Relaxed structures from a DFT study of the aqueous cleavage of the Si-Si bond of SiH(OH)-Si on an edge of a ten-atom cage cut from silicon and capped with H, as on a (100) face (a cluster model of silicon) by HF; 3 further explicit waters

They can include metastable forms and fragments. Learned potentials proposed many of the starting structures.

The reactants' complex (1 F, 23 H, 4 O and 10 Si atoms, singlet), relaxed in B3LYP-D4 in a continuum of water:
38
pbc="F F F"
O 1.681 1.93 -0.893
Si 0.812 1.578 0.487
Si 0.925 -0.708 1.033
Si -0.185 -1.996 -0.584
Si -2.431 -1.326 -0.731
Si -3.462 -1.658 1.352
Si -2.364 -0.389 2.993
Si -0.117 -1.055 3.109
Si -2.474 1.882 2.409
Si -1.442 2.235 0.328
Si -2.559 0.951 -1.288
F 2.773 -1.178 -3.653
O 1.026 0.889 -3.246
O 4.334 1.211 -0.87
O 4.078 -1.315 -1.641
H 3.607 -1.805 -0.947
H 1.476 2.365 1.561
H 2.354 -1.136 1.112
H 0.476 -1.855 -1.908
H -0.127 -3.435 -0.2
H -3.131 -2.135 -1.771
H -4.894 -1.255 1.277
H -3.412 -3.102 1.715
H -3.022 -0.598 4.316
H 0.586 -0.275 4.166
H -0.038 -2.496 3.479
H -1.802 2.706 3.453
H -3.899 2.312 2.337
H -1.524 3.682 -0.031
H -1.953 1.176 -2.631
H -3.987 1.368 -1.365
H 3.402 1.541 -0.849
H 0.117 0.557 -3.297
H 1.393 1.527 -1.764
H 4.669 1.335 0.031
H 4.193 -0.383 -1.289
H 1.597 0.11 -3.42
H 3.323 -1.254 -2.782

The products' complex (1 F, 23 H, 4 O and 10 Si atoms, singlet), relaxed in B3LYP-D4 in a continuum of water:
38
pbc="F F F"
O -0.313 2.475 -1.962
Si -1.339 2.308 -0.701
Si -0.376 1.822 1.393
Si -2.082 0.866 2.7
Si -2.213 -1.463 2.447
Si -0.177 -2.342 3.215
Si 1.544 -1.705 1.754
Si 1.656 0.629 1.464
Si 1.159 -2.706 -0.33
Si -0.771 -1.675 -1.156
Si -2.618 -2.11 0.224
F -2.071 3.754 -0.457
O 0.447 0.694 -3.98
O 2.234 3.025 -1.691
O 2.869 0.547 -2.68
H -0.47 -0.22 -1.107
H -2.437 1.418 -1.134
H -0.081 3.166 1.973
H -3.376 1.506 2.332
H -1.819 1.16 4.136
H -3.331 -1.968 3.297
H 0.091 -1.828 4.587
H -0.238 -3.829 3.283
H 2.86 -2.146 2.301
H 2.45 0.916 0.242
H 2.402 1.191 2.626
H 2.306 -2.446 -1.244
H 0.979 -4.177 -0.199
H -1.067 -2.021 -2.573
H -3.825 -1.409 -0.296
H -2.889 -3.574 0.195
H -0.123 -0.086 -4.058
H 2.009 0.456 -3.158
H 0.017 1.264 -3.306
H 0.645 2.757 -1.826
H 2.58 2.158 -2.027
H 2.825 -0.097 -1.956
H 2.541 3.689 -2.327

An intermediate (1 F, 23 H, 4 O and 10 Si atoms, singlet), relaxed in B3LYP-D4 in a continuum of water:
38
pbc="F F F"
O -2.351 0.281 -1.509
Si -0.818 1.047 -1.551
Si -1.254 1.915 0.716
Si 0.336 3.495 1.426
Si 2.431 2.459 1.595
Si 2.337 0.775 3.225
Si 0.634 -0.747 2.685
Si -1.4 0.405 2.508
Si 1.123 -1.693 0.595
Si 1.22 -0.073 -1.103
Si 2.891 1.461 -0.476
F -0.693 0.454 -3.297
O -2.792 -2.092 -0.353
O -0.614 -2.121 -3.845
O -1.685 -3.526 -2.065
H -2.632 -0.03 -2.385
H -0.71 2.436 -2.089
H -2.557 2.667 0.736
H 0.45 4.614 0.443
H -0.011 4.122 2.736
H 3.507 3.435 1.94
H 3.649 0.069 3.311
H 2.073 1.377 4.564
H 0.576 -1.818 3.724
H -2.481 -0.6 2.28
H -1.707 1.06 3.814
H 2.444 -2.386 0.666
H 0.11 -2.735 0.27
H 1.765 -0.779 -2.305
H 3.026 2.52 -1.518
H 4.202 0.751 -0.41
H -1.236 -2.916 -2.8
H -2.617 -1.158 -0.649
H -2.385 -2.18 0.523
H 0.325 -2.352 -3.928
H -0.632 -1.148 -3.654
H -2.15 -2.926 -1.321
H -2.373 -4.062 -2.499

An intermediate (1 F, 23 H, 4 O and 10 Si atoms, singlet), relaxed in B3LYP-D4 in a continuum of water:
38
pbc="F F F"
O 2.59 0.265 -0.498
Si 2.317 1.019 -1.935
Si 0.067 1.094 -2.578
Si -0.739 -0.998 -3.31
Si -2.272 -2.093 -1.905
Si -3.725 -0.515 -0.956
Si -2.488 0.891 0.457
Si -1.168 2.242 -0.934
Si -1.188 -0.393 1.932
Si 0.395 -1.661 0.74
Si -1.08 -3.215 -0.222
F 3.147 0.205 -3.086
O 1.3 2.75 2.475
O 2.895 -0.966 3.294
O 3.211 1.15 1.859
H 1.885 -0.427 -0.187
H 2.98 2.342 -1.858
H 0.092 1.98 -3.783
H 0.435 -1.881 -3.565
H -1.382 -0.749 -4.634
H -3.057 -3.026 -2.77
H -4.414 0.279 -2.014
H -4.782 -1.22 -0.176
H -3.423 1.806 1.182
H -2.056 3.203 -1.65
H -0.211 3.063 -0.136
H -0.529 0.588 2.856
H -2.159 -1.123 2.809
H 0.922 -2.489 1.91
H -0.355 -4.333 -0.902
H -2.078 -3.883 0.674
H 2.529 -0.767 4.171
H 0.547 2.19 2.734
H 2.458 1.805 2.1
H 0.99 3.226 1.687
H 2.223 -1.53 2.863
H 3.089 0.32 2.45
H 3.037 0.851 0.905

An intermediate (1 F, 23 H, 4 O and 10 Si atoms, singlet), relaxed in B3LYP-D4 in a continuum of water:
38
pbc="F F F"
O -1.234 -1.484 -0.832
Si -1.382 0.137 0.928
Si -1.309 1.689 -0.834
Si -0.084 0.934 -2.684
Si 2.043 0.222 -1.998
Si 3.155 2.091 -1.109
Si 1.97 2.917 0.743
Si -0.176 3.558 0.031
Si 1.883 1.222 2.37
Si 0.754 -0.65 1.507
Si 1.985 -1.427 -0.329
F -1.619 1.211 2.222
O -1.192 -3.878 0.464
O -3.558 -1.117 -2.272
O -1.936 -3.242 3.041
H -2.068 -1.418 -1.353
H -2.586 -0.692 1.145
H -2.683 2.095 -1.254
H -0.799 -0.125 -3.445
H 0.111 2.082 -3.618
H 2.809 -0.282 -3.176
H 3.271 3.153 -2.149
H 4.536 1.713 -0.695
H 2.687 4.104 1.297
H -0.931 4.161 1.164
H -0.03 4.609 -1.016
H 1.21 1.727 3.599
H 3.28 0.86 2.744
H 0.677 -1.7 2.566
H 1.471 -2.72 -0.851
H 3.391 -1.664 0.114
H -2.05 -4.002 3.633
H -1.425 -3.687 1.404
H -0.268 -4.171 0.489
H -4.11 -0.474 -1.8
H -3.312 -0.663 -3.094
H -1.249 -2.377 -0.408
H -1.233 -2.714 3.455
